Relaxed surfaces of Cu3Ta7O19 (P63/m)

Miller indices refer to the conventional cell with roughly a = 6.3 Å, c = 20.4 Å. A slab's termination, or an adsorbate's site, needn't be the most stable one. Unless it was free, the lattice is the bulk crystal's, which may come from another functional.

A (10-10) slab (12 Cu, 76 O and 28 Ta atoms), relaxed in RPBE with the first 42 atoms held:
116
Lattice="6.3311 0 0 0 20.5392 0 0 0 25.8657" pbc="T T F"
O 5.211 5.135 10.552
O 5.565 13.441 10.677
O 5.565 17.367 10.677
O 2.206 1.163 11.552
O 2.206 9.107 11.552
O 3.864 11.433 11.703
O 3.864 19.376 11.703
O 1.831 5.135 11.782
Ta 2.026 3.222 11.885
Ta 2.026 7.048 11.885
O 0 2.885 12.019
O 0 7.385 12.019
O 1.545 13.441 12.026
Ta 4.063 13.492 12.025
Ta 4.063 17.317 12.025
O 1.545 17.367 12.026
O 3.876 15.404 12.143
O 3.944 3.172 12.512
O 3.944 7.098 12.512
Cu 1.583 0 12.933
Cu 4.748 0 12.933
Cu 1.583 10.27 12.933
Cu 4.748 10.27 12.933
O 5.552 13.441 13.354
O 5.552 17.367 13.354
O 5.621 5.135 13.723
O 1.62 3.172 13.84
Ta 5.434 3.222 13.841
Ta 5.434 7.048 13.841
O 1.62 7.098 13.84
O 3.166 13.154 13.847
O 3.166 17.655 13.847
Ta 1.139 13.492 13.981
Ta 1.139 17.317 13.981
O 1.335 15.404 14.083
O 5.633 1.163 14.163
O 5.633 9.107 14.163
O 0.96 11.433 14.314
O 0.96 19.376 14.314
O 3.932 3.172 15.189
O 3.932 7.098 15.189
O 4.286 15.404 15.314
O 1.997 7.628 6.697
O 3.808 17.538 6.908
O 3.891 12.997 6.989
O 2.022 4.598 7.476
Cu 2.057 9.232 7.594
O 4.198 6.383 8.011
Ta 2.179 6.43 8.066
O 4.572 3.172 8.295
O 0.204 17.635 8.338
O 0.342 13.139 8.408
Ta 2.693 3.032 8.47
Ta 4.633 13.455 8.497
O 4.648 15.34 8.506
Ta 4.567 17.318 8.456
O 2.55 1.162 8.553
O 0.403 6.805 8.926
O 4.224 19.381 8.945
O 2.13 10.471 8.981
Cu 0.317 10.92 9.022
O 4.783 11.231 9.056
O 0.788 3.157 9.56
Ta 4.988 6.769 9.669
O 1.152 15.508 9.834
O 3.083 13.311 9.943
O 2.804 6.887 9.962
O 3.111 17.24 9.99
Ta 1.101 17.505 10.034
O 1.505 19.492 10.031
Ta 3.252 20.47 10.026
O 4.762 8.735 10.054
Ta 1.12 13.734 10.072
Ta 5.348 3.186 10.22
O 3.187 3.496 10.23
Ta 3.607 10.27 10.162
Cu 0.01 0.089 10.287
O 4.83 1.254 10.336
Cu 0.128 9.345 11.083
Cu 3.038 19.614 14.783
O 4.666 11.523 15.53
Cu 3.156 10.358 15.578
Ta 4.149 13.456 15.646
O 6.31 13.766 15.636
Ta 5.889 0.001 15.703
Ta 2.046 3.464 15.794
Ta 2.065 7.235 15.832
O 1.66 9.222 15.835
Ta 6.244 10.2 15.84
O 4.734 19.005 15.812
O 0.082 3.042 15.922
O 0.054 6.971 15.876
O 0.361 17.157 15.904
O 2.013 5.238 16.032
Ta 4.509 17.039 16.196
O 2.378 13.427 16.306
Cu 2.849 0.65 16.844
O 4.714 0.962 16.81
O 1.035 0.201 16.885
O 5.273 9.112 16.921
O 2.763 17.075 16.94
O 0.615 11.431 17.313
Ta 4.864 3.185 17.368
O 4.848 5.07 17.36
Ta 4.929 7.049 17.41
Ta 0.473 13.302 17.396
O 2.823 2.869 17.458
O 2.962 7.365 17.528
O 4.925 13.441 17.57
Ta 0.987 16.7 17.8
O 5.299 16.652 17.855
Cu 1.108 19.501 18.272
O 1.143 14.868 18.389
O 5.606 2.728 18.877
O 5.689 7.269 18.958
O 1.168 17.897 19.169

A (10-10) slab (12 Cu, 76 O and 28 Ta atoms), relaxed in RPBE with the first 76 atoms held:
116
Lattice="6.3311 0 0 0 20.5392 0 0 0 25.8657" pbc="T T F"
O 1.997 7.628 5.447
O 3.891 12.997 5.739
O 3.808 17.538 5.658
O 2.022 4.598 6.226
Cu 2.057 9.232 6.344
Ta 2.179 6.43 6.816
O 4.198 6.383 6.761
O 4.572 3.172 7.045
O 0.204 17.635 7.088
Ta 2.693 3.032 7.22
O 0.342 13.139 7.158
Ta 4.633 13.455 7.247
Ta 4.567 17.318 7.206
O 2.55 1.162 7.303
O 4.648 15.34 7.256
O 0.403 6.805 7.676
O 2.13 10.471 7.731
O 4.224 19.381 7.695
Cu 0.317 10.92 7.772
O 4.783 11.231 7.806
O 0.788 3.157 8.31
Ta 4.988 6.769 8.419
O 1.152 15.508 8.584
O 2.804 6.887 8.712
O 3.083 13.311 8.693
O 3.111 17.24 8.74
O 4.762 8.735 8.804
Ta 1.12 13.734 8.822
Ta 1.101 17.505 8.784
O 1.505 19.492 8.781
Ta 3.252 20.47 8.776
Ta 3.607 10.27 8.912
Cu 0.01 0.089 9.037
Ta 5.348 3.186 8.97
O 3.187 3.496 8.98
O 4.83 1.254 9.086
O 5.211 5.135 9.302
O 5.565 13.441 9.427
O 5.565 17.367 9.427
Cu 0.128 9.345 9.833
O 2.206 1.163 10.302
O 2.206 9.107 10.302
O 1.831 5.135 10.532
O 3.864 11.433 10.453
O 3.864 19.376 10.453
Ta 2.026 3.222 10.635
Ta 2.026 7.048 10.635
O 0 2.885 10.769
O 0 7.385 10.769
O 1.545 13.441 10.776
Ta 4.063 13.492 10.775
Ta 4.063 17.317 10.775
O 1.545 17.367 10.776
O 3.876 15.404 10.893
O 3.944 3.172 11.262
O 3.944 7.098 11.262
Cu 1.583 0 11.683
Cu 4.748 0 11.683
Cu 1.583 10.27 11.683
Cu 4.748 10.27 11.683
O 5.552 13.441 12.104
O 5.552 17.367 12.104
O 5.621 5.135 12.473
O 1.62 3.172 12.59
Ta 5.434 3.222 12.591
Ta 5.434 7.048 12.591
O 1.62 7.098 12.59
O 3.166 13.154 12.597
O 3.166 17.655 12.597
Ta 1.139 13.492 12.731
Ta 1.139 17.317 12.731
O 1.335 15.404 12.833
O 5.633 1.163 12.913
O 5.633 9.107 12.913
O 0.96 11.433 13.064
O 0.96 19.376 13.064
Cu 3.059 19.607 13.523
O 3.961 3.238 13.848
O 3.931 7.111 13.846
O 4.334 15.319 14.136
Cu 3.165 10.334 14.311
O 4.677 11.484 14.273
Ta 4.15 13.397 14.427
O 0.001 13.718 14.403
Ta 5.895 20.522 14.443
Ta 2.066 3.467 14.518
O 0.07 6.964 14.634
Ta 2.075 7.227 14.554
O 1.674 9.207 14.574
Ta 6.261 10.178 14.587
O 4.744 18.985 14.574
O 0.117 3.032 14.692
O 0.366 17.14 14.653
O 2.032 5.236 14.782
Ta 4.522 17.005 14.946
O 2.395 13.379 15.098
O 4.73 0.969 15.547
O 1.046 0.18 15.622
Cu 2.86 0.643 15.572
O 5.293 9.092 15.675
O 2.771 17.041 15.674
Ta 4.902 3.174 16.113
O 4.861 5.059 16.088
O 0.629 11.393 16.071
O 2.865 2.845 16.159
Ta 4.953 7.039 16.161
O 2.995 7.36 16.241
Ta 0.488 13.263 16.162
O 4.941 13.386 16.343
Ta 0.998 16.678 16.546
O 5.306 16.652 16.611
Cu 1.132 19.479 17.006
O 1.145 14.851 17.142
O 5.615 2.746 17.64
O 5.681 7.239 17.724
O 1.197 17.878 17.91

A (10-10) slab with H added as an adsorbate (12 Cu, 1 H, 76 O and 28 Ta atoms), relaxed in RPBE with the first 76 atoms held:
117
Lattice="6.3311 0 0 0 20.5392 0 0 0 25.8657" pbc="T T F"
O 1.997 7.628 5.447
O 3.891 12.997 5.739
O 3.808 17.538 5.658
O 2.022 4.598 6.226
Cu 2.057 9.232 6.344
Ta 2.179 6.43 6.816
O 4.198 6.383 6.761
O 4.572 3.172 7.045
O 0.204 17.635 7.088
Ta 2.693 3.032 7.22
O 0.342 13.139 7.158
Ta 4.633 13.455 7.247
Ta 4.567 17.318 7.206
O 2.55 1.162 7.303
O 4.648 15.34 7.256
O 0.403 6.805 7.676
O 2.13 10.471 7.731
O 4.224 19.381 7.695
Cu 0.317 10.92 7.772
O 4.783 11.231 7.806
O 0.788 3.157 8.31
Ta 4.988 6.769 8.419
O 1.152 15.508 8.584
O 2.804 6.887 8.712
O 3.083 13.311 8.693
O 3.111 17.24 8.74
O 4.762 8.735 8.804
Ta 1.12 13.734 8.822
Ta 1.101 17.505 8.784
O 1.505 19.492 8.781
Ta 3.252 20.47 8.776
Ta 3.607 10.27 8.912
Cu 0.01 0.089 9.037
Ta 5.348 3.186 8.97
O 3.187 3.496 8.98
O 4.83 1.254 9.086
O 5.211 5.135 9.302
O 5.565 13.441 9.427
O 5.565 17.367 9.427
Cu 0.128 9.345 9.833
O 2.206 1.163 10.302
O 2.206 9.107 10.302
O 1.831 5.135 10.532
O 3.864 11.433 10.453
O 3.864 19.376 10.453
Ta 2.026 3.222 10.635
Ta 2.026 7.048 10.635
O 0 2.885 10.769
O 0 7.385 10.769
O 1.545 13.441 10.776
Ta 4.063 13.492 10.775
Ta 4.063 17.317 10.775
O 1.545 17.367 10.776
O 3.876 15.404 10.893
O 3.944 3.172 11.262
O 3.944 7.098 11.262
Cu 1.583 0 11.683
Cu 4.748 0 11.683
Cu 1.583 10.27 11.683
Cu 4.748 10.27 11.683
O 5.552 13.441 12.104
O 5.552 17.367 12.104
O 5.621 5.135 12.473
O 1.62 3.172 12.59
Ta 5.434 3.222 12.591
Ta 5.434 7.048 12.591
O 1.62 7.098 12.59
O 3.166 13.154 12.597
O 3.166 17.655 12.597
Ta 1.139 13.492 12.731
Ta 1.139 17.317 12.731
O 1.335 15.404 12.833
O 5.633 1.163 12.913
O 5.633 9.107 12.913
O 0.96 11.433 13.064
O 0.96 19.376 13.064
Cu 3.18 19.628 13.412
O 3.955 3.291 13.857
O 3.937 7.099 13.934
O 4.347 15.307 14.143
Cu 3.12 10.338 14.246
O 4.664 11.456 14.282
Ta 4.154 13.413 14.406
O 0.007 13.698 14.409
Ta 5.884 20.461 14.41
Ta 2.057 3.458 14.508
Ta 2.015 7.213 14.504
O 0.018 6.931 14.592
O 1.651 9.176 14.567
Ta 6.238 10.2 14.579
O 0.103 3.116 14.705
O 0.405 17.071 14.696
O 2.02 5.246 14.787
O 4.807 18.913 14.794
Ta 4.562 16.973 15.041
O 2.408 13.36 15.102
Cu 2.928 0.625 15.367
O 1.09 0.202 15.524
O 4.803 1.036 15.54
O 5.326 9.033 15.696
O 2.807 16.969 15.744
Ta 4.839 7.026 16.012
Ta 4.881 3.145 16.09
O 4.819 5.12 16.064
O 0.624 11.362 16.065
O 2.868 2.885 16.174
O 2.967 7.359 16.248
Ta 0.493 13.252 16.17
O 4.955 13.365 16.35
Ta 1.031 16.647 16.575
O 5.339 16.562 16.685
Cu 1.163 19.486 16.903
O 1.165 14.801 17.177
O 5.576 2.875 17.663
O 5.664 7.2 17.728
O 1.207 17.918 17.879
H 5.86 6.475 18.341

A (10-10) slab with H added as an adsorbate (12 Cu, 1 H, 76 O and 28 Ta atoms), relaxed in RPBE with the first 76 atoms held:
117
Lattice="6.3311 0 0 0 20.5392 0 0 0 25.8657" pbc="T T F"
O 1.997 7.628 5.447
O 3.891 12.997 5.739
O 3.808 17.538 5.658
O 2.022 4.598 6.226
Cu 2.057 9.232 6.344
Ta 2.179 6.43 6.816
O 4.198 6.383 6.761
O 4.572 3.172 7.045
O 0.204 17.635 7.088
Ta 2.693 3.032 7.22
O 0.342 13.139 7.158
Ta 4.633 13.455 7.247
Ta 4.567 17.318 7.206
O 2.55 1.162 7.303
O 4.648 15.34 7.256
O 0.403 6.805 7.676
O 2.13 10.471 7.731
O 4.224 19.381 7.695
Cu 0.317 10.92 7.772
O 4.783 11.231 7.806
O 0.788 3.157 8.31
Ta 4.988 6.769 8.419
O 1.152 15.508 8.584
O 2.804 6.887 8.712
O 3.083 13.311 8.693
O 3.111 17.24 8.74
O 4.762 8.735 8.804
Ta 1.12 13.734 8.822
Ta 1.101 17.505 8.784
O 1.505 19.492 8.781
Ta 3.252 20.47 8.776
Ta 3.607 10.27 8.912
Cu 0.01 0.089 9.037
Ta 5.348 3.186 8.97
O 3.187 3.496 8.98
O 4.83 1.254 9.086
O 5.211 5.135 9.302
O 5.565 13.441 9.427
O 5.565 17.367 9.427
Cu 0.128 9.345 9.833
O 2.206 1.163 10.302
O 2.206 9.107 10.302
O 1.831 5.135 10.532
O 3.864 11.433 10.453
O 3.864 19.376 10.453
Ta 2.026 3.222 10.635
Ta 2.026 7.048 10.635
O 0 2.885 10.769
O 0 7.385 10.769
O 1.545 13.441 10.776
Ta 4.063 13.492 10.775
Ta 4.063 17.317 10.775
O 1.545 17.367 10.776
O 3.876 15.404 10.893
O 3.944 3.172 11.262
O 3.944 7.098 11.262
Cu 1.583 0 11.683
Cu 4.748 0 11.683
Cu 1.583 10.27 11.683
Cu 4.748 10.27 11.683
O 5.552 13.441 12.104
O 5.552 17.367 12.104
O 5.621 5.135 12.473
O 1.62 3.172 12.59
Ta 5.434 3.222 12.591
Ta 5.434 7.048 12.591
O 1.62 7.098 12.59
O 3.166 13.154 12.597
O 3.166 17.655 12.597
Ta 1.139 13.492 12.731
Ta 1.139 17.317 12.731
O 1.335 15.404 12.833
O 5.633 1.163 12.913
O 5.633 9.107 12.913
O 0.96 11.433 13.064
O 0.96 19.376 13.064
Cu 3.172 19.624 13.414
O 3.954 3.306 13.853
O 3.908 7.14 13.92
O 4.351 15.307 14.143
Cu 3.113 10.327 14.262
O 4.658 11.452 14.287
Ta 2.077 7.211 14.444
Ta 4.155 13.415 14.406
O 0.009 13.694 14.408
Ta 5.881 20.457 14.409
Ta 2.066 3.485 14.518
O 0.03 6.912 14.558
O 1.661 9.143 14.612
Ta 6.229 10.205 14.589
O 0.118 3.12 14.709
O 0.411 17.072 14.7
O 4.801 18.905 14.781
O 2.047 5.284 14.853
Ta 4.569 16.971 15.049
O 2.409 13.365 15.099
Cu 2.906 0.624 15.368
O 1.074 0.191 15.536
O 4.78 1.02 15.514
O 5.323 9.054 15.688
O 2.814 16.965 15.75
Ta 4.894 3.13 16.112
O 4.84 5.068 16.125
Ta 5.133 6.983 16.147
O 0.635 11.364 16.069
O 2.857 2.872 16.159
Ta 0.496 13.253 16.171
O 4.955 13.365 16.346
O 3.082 7.386 16.407
Ta 1.038 16.647 16.582
O 5.346 16.563 16.692
Cu 1.158 19.485 16.922
H 2.571 7.378 17.235
O 1.169 14.798 17.179
O 6.188 7.131 17.53
O 5.575 2.754 17.666
O 1.218 17.911 17.89

A (10-10) slab (12 Cu, 76 O and 28 Ta atoms), relaxed in r2SCAN with the first 42 atoms held:
116
Lattice="6.2292 0 0 0 20.2127 0 0 0 25.6893" pbc="T T F"
O 5.136 5.053 9.292
O 5.462 13.225 9.349
O 5.462 17.094 9.349
O 2.161 1.138 10.227
O 2.161 8.968 10.227
O 1.754 5.053 10.436
O 3.798 11.245 10.384
O 3.798 19.074 10.384
Ta 1.978 3.165 10.538
Ta 1.978 6.941 10.538
O 0 2.782 10.686
O 0 7.325 10.686
O 1.541 13.225 10.69
Ta 3.976 13.271 10.697
Ta 3.976 17.048 10.697
O 1.541 17.094 10.69
O 3.775 15.159 10.841
O 3.889 3.119 11.152
O 3.889 6.987 11.152
Cu 1.557 0 11.585
Cu 4.672 0 11.585
Cu 1.557 10.106 11.585
Cu 4.672 10.106 11.585
O 5.455 13.225 12.018
O 5.455 17.094 12.018
O 5.568 5.053 12.329
O 1.573 3.119 12.48
Ta 5.368 3.165 12.473
Ta 5.368 6.941 12.473
O 1.573 6.987 12.48
O 3.115 12.888 12.484
O 3.115 17.431 12.484
Ta 1.136 13.271 12.632
Ta 1.136 17.048 12.632
O 1.361 15.159 12.734
O 5.546 1.138 12.786
O 5.546 8.968 12.786
O 0.954 11.245 12.943
O 0.954 19.074 12.943
O 3.882 3.119 13.821
O 3.882 6.987 13.821
O 4.208 15.159 13.878
O 2.012 2.54 5.514
O 3.783 17.569 5.711
O 2.022 5.551 6.235
Cu 1.987 0.993 6.43
Ta 2.226 3.746 6.847
O 4.213 3.785 6.822
O 2.491 13.123 6.784
O 6.121 12.948 6.973
O 4.518 7.006 7.05
O 0.303 17.405 7.102
Ta 2.64 7.108 7.21
O 4.477 15.218 7.172
Ta 4.524 17.127 7.201
O 2.493 8.964 7.293
Ta 4.241 13.332 7.456
O 4.121 11.268 7.682
O 2.012 19.941 7.732
O 0.485 3.381 7.764
O 4.638 19.24 7.77
Cu 0.235 19.549 7.773
O 0.827 6.99 8.346
Ta 1.108 13.098 8.433
Ta 4.971 3.394 8.506
O 1.081 15.067 8.475
O 3.025 17.224 8.642
O 2.843 3.288 8.699
O 1.46 11.162 8.722
O 4.711 1.441 8.788
Ta 3.171 10.158 8.761
Ta 1.083 16.82 8.756
Ta 3.479 0.002 8.886
O 3.161 6.63 8.937
Ta 5.24 6.968 8.959
Cu 6.208 10.067 9.031
O 3.078 13.509 8.974
O 4.743 8.889 9.066
Cu 0.117 0.843 9.793
Cu 2.997 10.95 13.378
O 4.601 18.996 14.103
Cu 3.136 20.173 14.14
O 0.036 3.404 14.196
O 6.183 16.737 14.233
Ta 4.104 17.074 14.211
Ta 5.865 10.108 14.284
Ta 6.173 0.051 14.409
O 1.655 1.056 14.447
Ta 2.032 6.713 14.415
O 4.633 11.547 14.382
O 0.089 7.117 14.528
O 0.272 13.395 14.471
Ta 2.006 2.992 14.737
O 2.034 4.961 14.696
Ta 4.374 13.501 14.665
O 2.288 17.097 14.825
O 4.706 9.133 15.4
Cu 2.879 9.443 15.4
O 1.102 9.835 15.439
O 2.63 13.487 15.406
O 5.222 1.161 15.487
Ta 5.103 3.226 15.714
O 0.622 19.07 15.877
O 4.867 5.112 15.998
Ta 4.82 7.021 15.97
Ta 0.475 17.214 15.96
O 2.812 7.298 16.068
O 4.826 17.112 16.12
O 3.223 2.841 16.196
Ta 0.89 13.852 16.324
O 5.131 13.892 16.348
O 0.624 3.016 16.386
Cu 1.129 11.1 16.74
O 1.093 15.658 16.935
O 5.561 7.462 17.46
O 1.104 12.647 17.656

A (10-10) slab with H added as an adsorbate (12 Cu, 1 H, 76 O and 28 Ta atoms, net moment 1 μB), relaxed in r2SCAN with the first 40 atoms held:
117
Lattice="6.2292 0 0 0 20.2127 0 0 0 25.6893" pbc="T T F"
O 2.012 2.54 5.524
O 3.783 17.569 5.721
O 2.022 5.551 6.245
Cu 1.987 0.993 6.44
O 4.213 3.785 6.831
O 2.491 13.123 6.793
Ta 2.226 3.746 6.856
O 6.121 12.948 6.983
O 4.518 7.006 7.06
O 0.303 17.405 7.112
Ta 2.64 7.108 7.22
O 4.477 15.218 7.181
Ta 4.524 17.127 7.21
O 2.493 8.964 7.303
Ta 4.241 13.332 7.465
O 4.121 11.268 7.692
O 2.012 19.941 7.741
O 0.485 3.381 7.774
O 4.638 19.24 7.78
Cu 0.235 19.549 7.782
O 0.827 6.99 8.355
Ta 1.108 13.098 8.442
Ta 4.971 3.394 8.515
O 1.081 15.067 8.484
O 2.843 3.288 8.709
O 1.46 11.162 8.731
O 3.025 17.224 8.651
O 4.711 1.441 8.798
Ta 3.171 10.158 8.77
Ta 1.083 16.82 8.765
Ta 3.479 0.002 8.895
O 3.161 6.63 8.947
Ta 5.24 6.968 8.969
Cu 6.208 10.067 9.04
O 3.078 13.509 8.983
O 4.743 8.889 9.076
O 5.136 5.053 9.301
O 5.462 13.225 9.359
O 5.462 17.094 9.359
Cu 0.117 0.843 9.802
O 2.138 1.081 10.183
O 2.156 8.905 10.216
O 3.726 11.249 10.426
O 0.022 2.896 10.467
O 3.804 19.142 10.465
O 1.875 5.052 10.6
Ta 2.046 6.961 10.65
O 1.7 17.271 10.611
Ta 2.11 3.158 10.683
O 0.005 7.188 10.71
O 1.571 13.094 10.66
Ta 3.926 17.074 10.67
Ta 3.882 13.267 10.762
O 3.836 15.206 10.815
O 3.882 3.032 11.315
O 3.874 7.015 11.308
Cu 4.542 10.037 11.548
Cu 1.608 0.003 11.645
Cu 1.518 10.05 11.559
Cu 4.768 20.187 11.647
O 5.504 17.302 11.828
O 5.372 13.259 12.167
O 1.43 2.872 12.424
Ta 5.569 3.019 12.391
O 5.594 5.007 12.431
Ta 1.059 13.394 12.426
Ta 1.051 17.229 12.447
Ta 5.426 6.829 12.538
O 1.183 15.258 12.493
O 1.466 7.038 12.575
O 3.121 17.326 12.597
O 5.518 8.942 12.677
O 3.062 13.138 12.732
O 5.567 1.075 12.887
O 0.977 11.201 12.958
O 1.04 19.112 13.052
Cu 2.901 10.925 13.463
O 3.893 6.83 13.8
O 4.396 15.337 13.874
O 3.909 3.072 14.079
Cu 3.191 0.002 14.224
O 0.065 3.279 14.213
Ta 5.859 10.046 14.185
Ta 4.453 13.525 14.225
O 0.118 16.901 14.228
O 4.656 19.048 14.203
O 4.651 11.507 14.274
Ta 2.066 6.666 14.449
O 0.333 13.436 14.378
Ta 4.119 17.168 14.372
Ta 0.014 0.057 14.584
O 1.713 1.07 14.615
O 0.095 7.091 14.573
O 2.007 4.902 14.695
Ta 2.013 2.975 15.074
O 2.475 17.16 15.211
O 4.682 9.096 15.341
O 2.822 13.611 15.335
Cu 2.861 9.391 15.403
O 1.068 9.724 15.385
O 5.291 1.162 15.66
Ta 5.073 3.232 15.738
O 4.918 5.114 16.047
Ta 4.847 7.028 15.998
Ta 0.594 17.196 15.995
O 0.647 19.078 16.01
O 2.832 7.259 16.097
Ta 1.117 13.805 16.168
O 5.212 13.768 16.185
O 4.961 17.023 16.211
O 3.288 2.876 16.477
O 0.671 3.084 16.479
Cu 1.164 11.044 16.62
H 4.624 13.915 16.933
O 1.117 15.541 16.916
O 5.581 7.492 17.485
O 1.251 12.597 17.517

A (10-10) slab with H added as an adsorbate (12 Cu, 1 H, 76 O and 28 Ta atoms, net moment 1 μB), relaxed in r2SCAN with the first 40 atoms held:
117
Lattice="6.2292 0 0 0 20.2127 0 0 0 25.6893" pbc="T T F"
O 2.012 2.54 5.524
O 3.783 17.569 5.721
O 2.022 5.551 6.245
Cu 1.987 0.993 6.44
O 4.213 3.785 6.831
O 2.491 13.123 6.793
Ta 2.226 3.746 6.856
O 6.121 12.948 6.983
O 4.518 7.006 7.06
O 0.303 17.405 7.112
Ta 2.64 7.108 7.22
O 4.477 15.218 7.181
Ta 4.524 17.127 7.21
O 2.493 8.964 7.303
Ta 4.241 13.332 7.465
O 4.121 11.268 7.692
O 2.012 19.941 7.741
O 0.485 3.381 7.774
O 4.638 19.24 7.78
Cu 0.235 19.549 7.782
O 0.827 6.99 8.355
Ta 1.108 13.098 8.442
Ta 4.971 3.394 8.515
O 1.081 15.067 8.484
O 2.843 3.288 8.709
O 1.46 11.162 8.731
O 3.025 17.224 8.651
O 4.711 1.441 8.798
Ta 3.171 10.158 8.77
Ta 1.083 16.82 8.765
Ta 3.479 0.002 8.895
O 3.161 6.63 8.947
Ta 5.24 6.968 8.969
Cu 6.208 10.067 9.04
O 3.078 13.509 8.983
O 4.743 8.889 9.076
O 5.136 5.053 9.301
O 5.462 13.225 9.359
O 5.462 17.094 9.359
Cu 0.117 0.843 9.802
O 2.133 1.078 10.196
O 2.156 8.913 10.238
O 3.765 11.256 10.395
O 0.038 2.897 10.459
O 3.794 19.132 10.456
O 1.867 5.054 10.585
Ta 2.028 6.978 10.631
O 1.684 17.26 10.616
Ta 2.107 3.169 10.683
O 6.22 7.191 10.703
O 1.648 13.112 10.713
Ta 3.929 17.05 10.668
Ta 3.838 13.224 10.803
O 3.753 15.218 10.792
O 3.89 3.038 11.279
O 3.841 7.011 11.343
Cu 4.524 9.999 11.574
Cu 4.747 20.18 11.649
Cu 1.536 10.053 11.652
Cu 1.599 20.2 11.652
O 5.503 17.274 11.814
O 5.414 13.304 11.954
O 1.454 2.911 12.447
Ta 5.563 3.043 12.352
O 5.578 5.014 12.403
Ta 5.397 6.855 12.526
Ta 0.991 13.35 12.497
O 1.224 15.256 12.545
Ta 1.049 17.166 12.477
O 1.456 7.03 12.561
O 3.112 17.354 12.565
O 5.554 8.889 12.712
O 3.04 13.041 12.774
O 5.558 1.098 12.859
O 0.716 11.272 12.915
O 1.005 19.091 13.05
Cu 3.116 11.018 13.244
O 3.885 6.819 13.872
O 4.264 15.307 13.916
O 3.87 3.085 14.04
O 0.022 3.309 14.186
Ta 5.757 10.172 14.151
O 0.023 16.881 14.222
O 4.601 19.051 14.167
Cu 3.121 20.2 14.166
Ta 1.983 6.688 14.42
O 0.288 13.551 14.427
Ta 4.061 17.132 14.373
Ta 6.184 0.029 14.554
O 1.657 1.074 14.581
O 1.985 4.92 14.611
O 0.033 6.989 14.574
O 4.672 11.669 14.623
Ta 4.306 13.593 14.714
Ta 1.972 2.981 14.966
Cu 2.879 9.479 15.071
O 2.376 17.169 15.136
O 1.053 9.717 15.212
O 4.692 9.025 15.361
O 2.623 13.649 15.5
O 5.254 1.183 15.621
Ta 5.027 3.21 15.7
Ta 4.711 7.022 15.877
O 4.834 5.157 16.036
Ta 0.523 17.206 15.991
O 0.596 19.097 16.001
O 2.775 7.204 16.111
O 4.875 17.106 16.198
Ta 0.835 13.854 16.31
O 3.226 2.9 16.413
O 0.622 3.139 16.424
O 5.1 13.958 16.378
Cu 1.091 11.016 16.488
O 1.035 15.642 16.997
O 5.542 7.438 17.515
O 1.036 12.499 17.505
H 5.98 6.91 18.185

A (10-10) slab with H added as an adsorbate (12 Cu, 1 H, 76 O and 28 Ta atoms, net moment 1 μB), relaxed in r2SCAN with the first 40 atoms held:
117
Lattice="6.2292 0 0 0 20.2127 0 0 0 25.6893" pbc="T T F"
O 2.012 2.54 5.524
O 3.783 17.569 5.721
O 2.022 5.551 6.245
Cu 1.987 0.993 6.44
O 4.213 3.785 6.831
O 2.491 13.123 6.793
Ta 2.226 3.746 6.856
O 6.121 12.948 6.983
O 4.518 7.006 7.06
O 0.303 17.405 7.112
Ta 2.64 7.108 7.22
O 4.477 15.218 7.181
Ta 4.524 17.127 7.21
O 2.493 8.964 7.303
Ta 4.241 13.332 7.465
O 4.121 11.268 7.692
O 2.012 19.941 7.741
O 0.485 3.381 7.774
O 4.638 19.24 7.78
Cu 0.235 19.549 7.782
O 0.827 6.99 8.355
Ta 1.108 13.098 8.442
Ta 4.971 3.394 8.515
O 1.081 15.067 8.484
O 2.843 3.288 8.709
O 1.46 11.162 8.731
O 3.025 17.224 8.651
O 4.711 1.441 8.798
Ta 3.171 10.158 8.77
Ta 1.083 16.82 8.765
Ta 3.479 0.002 8.895
O 3.161 6.63 8.947
Ta 5.24 6.968 8.969
Cu 6.208 10.067 9.04
O 3.078 13.509 8.983
O 4.743 8.889 9.076
O 5.136 5.053 9.301
O 5.462 13.225 9.359
O 5.462 17.094 9.359
Cu 0.117 0.843 9.802
O 2.142 1.083 10.2
O 2.151 8.92 10.239
O 3.762 11.256 10.396
O 0.106 2.894 10.48
O 3.796 19.137 10.455
O 1.899 5.046 10.59
O 1.68 17.264 10.615
Ta 2.143 3.192 10.651
Ta 2.045 7.004 10.658
O 0 7.174 10.702
O 1.644 13.119 10.71
Ta 3.927 17.045 10.667
Ta 3.835 13.22 10.805
O 3.747 15.22 10.788
O 3.941 3.041 11.22
O 3.869 7.024 11.306
Cu 4.536 10.019 11.591
Cu 1.495 10.064 11.628
Cu 1.596 20.187 11.638
Cu 4.753 20.187 11.643
O 5.501 17.265 11.813
O 5.414 13.315 11.945
Ta 5.579 3.077 12.315
O 5.627 5.004 12.401
O 1.55 2.954 12.5
Ta 0.987 13.331 12.499
Ta 1.046 17.149 12.478
Ta 5.413 6.875 12.551
O 1.467 7.042 12.566
O 1.231 15.256 12.556
O 3.109 17.362 12.558
O 5.58 8.892 12.702
O 5.57 1.123 12.835
O 3.042 13.041 12.769
O 0.732 11.289 12.909
O 0.999 19.09 13.046
Cu 3.074 10.99 13.253
O 3.878 6.794 13.792
O 3.882 3.143 13.907
O 4.243 15.307 13.906
O 4.588 19.054 14.141
Cu 3.067 20.138 14.095
O 0.016 3.266 14.193
Ta 5.734 10.171 14.167
O 0.003 16.882 14.218
O 0.266 13.556 14.422
Ta 4.05 17.122 14.363
Ta 6.149 0.03 14.543
O 1.64 1.052 14.519
Ta 2.036 6.709 14.451
Ta 1.998 2.98 14.639
O 0.065 6.994 14.586
O 4.65 11.675 14.618
O 1.976 4.924 14.664
Ta 4.286 13.59 14.711
Cu 2.872 9.453 15.113
O 2.357 17.182 15.118
O 1.06 9.758 15.2
O 4.693 9.045 15.337
O 2.603 13.654 15.494
O 5.254 1.209 15.616
Ta 4.918 3.243 15.638
O 4.805 5.075 16.03
Ta 4.812 7.053 15.99
Ta 0.507 17.216 15.985
O 0.579 19.115 15.989
O 2.808 7.261 16.1
O 3.147 2.82 16.216
O 4.858 17.126 16.191
Ta 0.814 13.862 16.307
O 0.647 3.142 16.386
O 5.08 13.972 16.373
Cu 1.067 11.028 16.506
O 1.017 15.658 16.987
H 1.065 3.173 17.251
O 5.566 7.4 17.497
O 1.009 12.518 17.511
